Relaxed structures from a DFT study of SnCl4 adsorbed on β-Si3N4(0001) with 6.0 NH2 and 6.0 NH per nm²

They can include metastable forms and reference structures, such as a clean host or a free molecule. Learned potentials proposed many of the starting structures, and made any amorphous part.

A slab (Cl4H45N69Si45Sn), relaxed in r2SCAN+rVV10 with the first 60 atoms held:
164
Lattice="13.1581 0 0 -6.5791 11.3953 0 0 0 30" pbc="T T F"
H 10.907 0.976 5
H 6.859 1.361 5
H 1.971 1.461 5
H 4.328 4.775 5
H 0.28 5.159 5
H 8.55 5.26 5
H -2.251 8.573 5
H 6.859 8.957 5
H 1.971 9.058 5
H 4.546 1.866 5.36
H -0.657 2.727 5.36
H 9.268 3.005 5.359
H -2.033 5.664 5.36
H 5.922 6.525 5.36
H 2.689 6.803 5.359
H 4.546 9.463 5.36
H -0.657 10.323 5.36
H -3.89 10.602 5.359
N 8.772 0 6.197
Si 10.487 0.212 6.197
Si 7.731 1.379 6.197
Si 1.52 2.207 6.197
N -0.203 2.392 6.197
N 4.609 2.426 6.197
N 8.752 2.779 6.197
N 2.193 3.798 6.197
Si 3.908 4.011 6.197
Si 1.152 5.177 6.197
Si 8.099 6.006 6.197
N -1.97 6.225 6.197
N 6.376 6.191 6.197
N 2.173 6.577 6.197
N -4.386 7.597 6.197
Si -2.672 7.809 6.197
Si 7.731 8.975 6.197
Si 1.52 9.804 6.197
N -0.203 9.989 6.197
N 4.609 10.023 6.197
N -4.406 10.375 6.197
N 4.386 0 7.649
N 10.985 1.02 7.649
N 1.97 1.372 7.649
N 6.782 1.406 7.649
Si 5.059 1.591 7.649
Si -1.152 2.42 7.649
Si 9.251 3.586 7.649
N -2.193 3.799 7.649
N 4.406 4.818 7.649
N 0.203 5.205 7.649
N 8.549 5.171 7.649
Si -1.52 5.389 7.649
Si 5.427 6.218 7.649
Si 2.672 7.384 7.649
N 4.386 7.597 7.649
N -2.173 8.617 7.649
N 1.97 8.969 7.649
N 6.782 9.003 7.649
Si 5.059 9.188 7.649
Si -1.152 10.017 7.649
Si -3.908 11.183 7.649
N 8.771 -0.001 9.126
Si 10.492 0.196 9.101
Si 7.735 1.386 9.101
Si 1.509 2.209 9.101
N -0.217 2.391 9.094
N 4.617 2.415 9.094
N 8.757 2.791 9.091
N 2.193 3.8 9.124
Si 3.913 4 9.103
Si 1.159 5.189 9.106
Si 8.085 6.011 9.09
N -1.97 6.21 9.102
N 6.361 6.185 9.101
N 2.182 6.592 9.097
N 8.77 7.597 9.127
Si -2.666 7.804 9.104
Si 7.739 8.992 9.104
Si 1.505 9.804 9.103
N -0.22 9.988 9.095
N 4.62 10.008 9.097
N -4.398 10.391 9.095
Si -1.163 2.399 10.55
Si 9.257 3.594 10.54
N 8.543 5.177 10.548
N 4.388 0.007 10.646
N 10.981 1.002 10.553
N 1.949 1.379 10.555
N 6.795 1.431 10.556
Si 5.074 1.594 10.558
N -2.19 3.792 10.637
N 4.409 4.798 10.559
N 0.219 5.212 10.566
Si -1.501 5.384 10.558
Si 5.415 6.197 10.566
Si 2.673 7.406 10.556
N -2.189 8.616 10.554
N 1.959 8.977 10.555
N 6.804 9.015 10.559
Si 5.085 9.182 10.56
Si -1.166 10.009 10.557
Si -3.909 11.204 10.556
N 4.396 7.593 10.656
N -0.161 2.409 11.934
N 4.567 2.459 11.94
N 8.772 2.725 11.947
N -2.019 6.249 11.943
N 2.173 6.54 11.94
N -0.154 10.016 11.934
N 4.573 10.053 11.934
N -4.403 10.336 11.938
Si 10.479 0.218 12.02
Si 7.715 1.358 12.023
Si 1.536 2.203 12.024
Si 3.891 4.025 12.029
Si 1.166 5.169 12.027
Si 8.114 6.061 11.965
N 6.427 6.185 11.962
Si -2.663 7.834 12.033
Si 7.722 8.985 12.037
Si 1.542 9.808 12.022
N 8.772 0.007 12.167
N 2.185 3.79 12.155
N -4.378 7.61 12.178
H 4.177 1.825 12.635
H 9.586 2.564 12.55
H 2.932 6.487 12.621
H 4.191 9.423 12.639
H -3.669 10.321 12.644
H -0.5 10.674 12.631
H -0.596 2.937 12.682
H 6.074 6.833 12.666
H -1.511 5.9 12.758
H 8.45 4.08 13.109
H 9.733 5.058 13.198
N 10.896 1.128 13.42
N 6.728 1.309 13.431
N 2.085 1.393 13.439
N 4.274 4.933 13.432
N 8.714 5.063 13.353
N -2.217 8.693 13.444
N 6.739 8.916 13.429
N 2.115 8.999 13.43
N 0.216 5.251 13.466
H 1.771 0.454 13.63
H 6.068 2.061 13.57
H 1.857 8.038 13.59
H -1.249 8.937 13.587
H 6.074 9.645 13.625
H 11.864 1.275 13.658
H 5.223 5.148 13.693
H 0.102 6.141 13.931
H 10.339 0.976 14.249
H 0.268 4.52 14.158
H 7.231 1.126 14.29
H 2.144 1.949 14.28
H 3.727 4.716 14.253
H -2.667 8.403 14.304
H 7.099 8.48 14.265
H 2.107 9.538 14.283
Cl -2.34 4.159 15.423
Sn 8.641 5.223 15.494
Cl 6.495 6.287 15.504
Cl -3.551 7.157 16.427
Cl 7.721 3.29 16.46

A slab (Cl4H45N69Si45Sn), relaxed in r2SCAN+rVV10 with the first 60 atoms held:
164
Lattice="13.1581 0 0 -6.5791 11.3953 0 0 0 30" pbc="T T F"
H 10.907 0.976 5
H 6.859 1.361 5
H 1.971 1.461 5
H 4.328 4.775 5
H 0.28 5.159 5
H 8.55 5.26 5
H -2.251 8.573 5
H 6.859 8.957 5
H 1.971 9.058 5
H 4.546 1.866 5.36
H -0.657 2.727 5.36
H 9.268 3.005 5.359
H -2.033 5.664 5.36
H 5.922 6.525 5.36
H 2.689 6.803 5.359
H 4.546 9.463 5.36
H -0.657 10.323 5.36
H -3.89 10.602 5.359
N 8.772 0 6.197
Si 10.487 0.212 6.197
Si 7.731 1.379 6.197
Si 1.52 2.207 6.197
N -0.203 2.392 6.197
N 4.609 2.426 6.197
N 8.752 2.779 6.197
N 2.193 3.798 6.197
Si 3.908 4.011 6.197
Si 1.152 5.177 6.197
Si 8.099 6.006 6.197
N -1.97 6.225 6.197
N 6.376 6.191 6.197
N 2.173 6.577 6.197
N -4.386 7.597 6.197
Si -2.672 7.809 6.197
Si 7.731 8.975 6.197
Si 1.52 9.804 6.197
N -0.203 9.989 6.197
N 4.609 10.023 6.197
N -4.406 10.375 6.197
N 4.386 0 7.649
N 10.985 1.02 7.649
N 1.97 1.372 7.649
N 6.782 1.406 7.649
Si 5.059 1.591 7.649
Si -1.152 2.42 7.649
Si 9.251 3.586 7.649
N -2.193 3.799 7.649
N 4.406 4.818 7.649
N 0.203 5.205 7.649
N 8.549 5.171 7.649
Si -1.52 5.389 7.649
Si 5.427 6.218 7.649
Si 2.672 7.384 7.649
N 4.386 7.597 7.649
N -2.173 8.617 7.649
N 1.97 8.969 7.649
N 6.782 9.003 7.649
Si 5.059 9.188 7.649
Si -1.152 10.017 7.649
Si -3.908 11.183 7.649
N 8.773 0.001 9.127
Si 10.493 0.202 9.103
Si 7.738 1.389 9.104
Si 1.506 2.208 9.1
N -0.218 2.385 9.103
N 4.609 2.412 9.102
N 8.761 2.792 9.096
N 2.191 3.796 9.13
Si 3.911 4.004 9.101
Si 1.159 5.191 9.103
Si 8.086 6.005 9.102
N -1.96 6.209 9.096
N 6.361 6.187 9.092
N 2.18 6.59 9.092
N -4.387 7.597 9.126
Si -2.666 7.794 9.1
Si 7.736 8.985 9.1
Si 1.507 9.806 9.101
N -0.219 9.991 9.094
N 4.616 10.012 9.092
N -4.401 10.392 9.095
N 4.39 4.817 10.548
N 6.791 9.022 10.548
N 10.989 1 10.56
N 1.961 1.38 10.566
N 6.795 1.41 10.56
Si 5.077 1.588 10.56
Si -1.16 2.399 10.569
Si 9.251 3.603 10.557
N 0.221 5.214 10.558
N 8.54 5.176 10.553
Si -1.498 5.384 10.56
Si 5.415 6.21 10.552
Si 2.669 7.402 10.553
N 4.387 7.601 10.642
N -2.176 8.602 10.551
N 1.95 8.972 10.552
Si 5.072 9.187 10.553
Si -1.164 10 10.553
Si -3.909 11.191 10.553
N -2.184 3.793 10.659
N -2.193 11.393 10.655
N 4.572 2.477 11.934
N 8.745 2.733 11.938
N 6.429 6.22 11.925
N -2.011 6.257 11.933
N 2.176 6.534 11.933
N -0.158 10.004 11.933
N 4.557 10.051 11.933
N -4.405 10.315 11.945
Si 10.467 0.224 12.024
Si 7.734 1.363 12.019
Si 1.54 2.251 12
N -0.151 2.394 11.968
Si 3.908 4.053 12.029
Si 1.14 5.184 12.032
Si 8.123 6.006 12.019
Si -2.681 7.822 12.017
Si 7.708 8.946 12.015
Si 1.536 9.796 12.02
N 2.198 3.812 12.195
N -4.385 7.6 12.17
N 2.183 11.386 12.166
H 9.499 2.687 12.625
H -2.402 5.628 12.633
H 2.922 6.5 12.627
H 6.095 6.902 12.608
H 4.152 9.414 12.619
H -3.613 10.181 12.58
H -0.503 3.06 12.656
H -0.549 10.605 12.652
H 4.867 2.029 12.794
H 1.732 0.304 13.227
H 3.075 1.18 13.33
N 10.866 1.13 13.427
N 2.059 1.262 13.438
N 4.348 4.973 13.408
N 0.142 5.13 13.419
N 8.69 5.191 13.427
N -2.251 8.738 13.414
N 6.687 8.857 13.399
N 2.094 8.979 13.43
N 6.76 1.352 13.458
H 5.322 5.214 13.522
H 6.021 9.605 13.527
H 11.823 1.361 13.64
H 8.401 4.238 13.588
H -0.518 5.871 13.59
H 1.79 8.033 13.604
H -1.275 8.884 13.618
H 6.467 2.242 13.838
H 7.136 0.794 14.212
H 10.364 0.883 14.268
H 3.946 4.65 14.277
H 0.529 4.752 14.27
H 8.671 5.734 14.278
H -2.78 8.549 14.253
H 7.187 8.689 14.261
H 2.128 9.524 14.279
Cl 4.115 2.405 15.529
Cl -0.094 2.541 15.49
Sn 1.967 1.432 15.695
Cl -4.522 10.474 15.706
Cl 1.939 1.631 18.044

A slab (Cl4H45N69Si45Sn), relaxed in r2SCAN+rVV10 with the first 60 atoms held:
164
Lattice="13.1581 0 0 -6.5791 11.3953 0 0 0 30" pbc="T T F"
H 10.907 0.976 5
H 6.859 1.361 5
H 1.971 1.461 5
H 4.328 4.775 5
H 0.28 5.159 5
H 8.55 5.26 5
H -2.251 8.573 5
H 6.859 8.957 5
H 1.971 9.058 5
H 4.546 1.866 5.36
H -0.657 2.727 5.36
H 9.268 3.005 5.359
H -2.033 5.664 5.36
H 5.922 6.525 5.36
H 2.689 6.803 5.359
H 4.546 9.463 5.36
H -0.657 10.323 5.36
H -3.89 10.602 5.359
N 8.772 0 6.197
Si 10.487 0.212 6.197
Si 7.731 1.379 6.197
Si 1.52 2.207 6.197
N -0.203 2.392 6.197
N 4.609 2.426 6.197
N 8.752 2.779 6.197
N 2.193 3.798 6.197
Si 3.908 4.011 6.197
Si 1.152 5.177 6.197
Si 8.099 6.006 6.197
N -1.97 6.225 6.197
N 6.376 6.191 6.197
N 2.173 6.577 6.197
N -4.386 7.597 6.197
Si -2.672 7.809 6.197
Si 7.731 8.975 6.197
Si 1.52 9.804 6.197
N -0.203 9.989 6.197
N 4.609 10.023 6.197
N -4.406 10.375 6.197
N 4.386 0 7.649
N 10.985 1.02 7.649
N 1.97 1.372 7.649
N 6.782 1.406 7.649
Si 5.059 1.591 7.649
Si -1.152 2.42 7.649
Si 9.251 3.586 7.649
N -2.193 3.799 7.649
N 4.406 4.818 7.649
N 0.203 5.205 7.649
N 8.549 5.171 7.649
Si -1.52 5.389 7.649
Si 5.427 6.218 7.649
Si 2.672 7.384 7.649
N 4.386 7.597 7.649
N -2.173 8.617 7.649
N 1.97 8.969 7.649
N 6.782 9.003 7.649
Si 5.059 9.188 7.649
Si -1.152 10.017 7.649
Si -3.908 11.183 7.649
N 8.772 0 9.131
Si 10.493 0.2 9.103
Si 7.738 1.391 9.103
Si 1.505 2.208 9.102
N -0.22 2.391 9.096
N 4.618 2.413 9.095
N 8.759 2.793 9.096
N 2.193 3.798 9.131
Si 3.914 3.999 9.102
Si 1.159 5.189 9.103
Si 8.085 6.007 9.103
N -1.961 6.211 9.096
N 6.359 6.19 9.096
N 2.181 6.591 9.096
N -4.386 7.597 9.131
Si -2.664 7.797 9.102
Si 7.738 8.987 9.102
Si 1.506 9.805 9.101
N -0.219 9.988 9.095
N 4.617 10.01 9.096
N -4.399 10.39 9.095
N 4.386 0.001 10.648
N 10.989 1.002 10.557
N 1.951 1.376 10.557
N 6.795 1.421 10.558
Si 5.075 1.587 10.557
Si -1.164 2.408 10.557
Si 9.246 3.603 10.558
N 4.41 4.801 10.557
N 0.217 5.217 10.558
N 8.532 5.177 10.558
Si -1.503 5.385 10.558
Si 5.416 6.206 10.559
Si 2.667 7.401 10.558
N -2.168 8.599 10.557
N 1.953 8.974 10.556
N 6.795 9.016 10.556
Si 5.075 9.184 10.558
Si -1.164 10.005 10.556
Si -3.912 11.199 10.556
N -2.193 3.799 10.651
N 4.386 7.597 10.653
N -0.159 2.418 11.94
N 4.561 2.452 11.939
N 8.75 2.728 11.941
N 6.423 6.215 11.941
N -2.013 6.252 11.94
N 2.171 6.525 11.94
N -0.158 10.018 11.938
N 4.563 10.051 11.94
N -4.402 10.322 11.938
Si 10.476 0.228 12.022
Si 7.723 1.365 12.022
Si 1.535 2.208 12.021
Si 3.896 4.024 12.019
Si 1.144 5.161 12.023
Si 8.118 6.008 12.023
Si -2.679 7.824 12.021
Si 7.726 8.959 12.017
Si 1.536 9.808 12.017
N 8.772 0.002 12.185
N 2.191 3.797 12.186
N -4.384 7.597 12.185
H 4.145 1.819 12.621
H 9.506 2.687 12.624
H -0.5 3.095 12.621
H -2.427 5.617 12.623
H 2.921 6.49 12.629
H 6.078 6.881 12.631
H 4.155 9.419 12.628
H -3.645 10.275 12.619
H -0.497 10.697 12.62
N 10.913 1.132 13.429
N 6.722 1.293 13.43
N 2.096 1.374 13.428
N 4.343 4.923 13.428
N 0.145 5.087 13.432
N 8.683 5.181 13.432
N -2.239 8.726 13.429
N 6.722 8.901 13.424
N 2.088 8.968 13.426
H 1.787 0.422 13.558
H 11.891 1.336 13.577
H 6.054 2.037 13.567
H 8.367 4.234 13.587
H 5.329 5.1 13.564
H -0.516 5.835 13.587
H 1.745 8.027 13.557
H -1.26 8.931 13.563
H 6.073 9.666 13.55
H 10.457 0.836 14.28
H 7.214 1.072 14.284
H 2.03 1.906 14.285
H 3.912 4.589 14.279
H 0.63 4.83 14.28
H 8.665 5.728 14.28
H -2.673 8.406 14.283
H 7.228 8.708 14.278
H 2.011 9.507 14.278
Cl 6.213 6.42 15.993
Cl 2.427 6.655 16.02
Cl 4.518 9.824 15.962
Sn 4.394 7.645 16.684
Cl 4.414 7.682 18.986
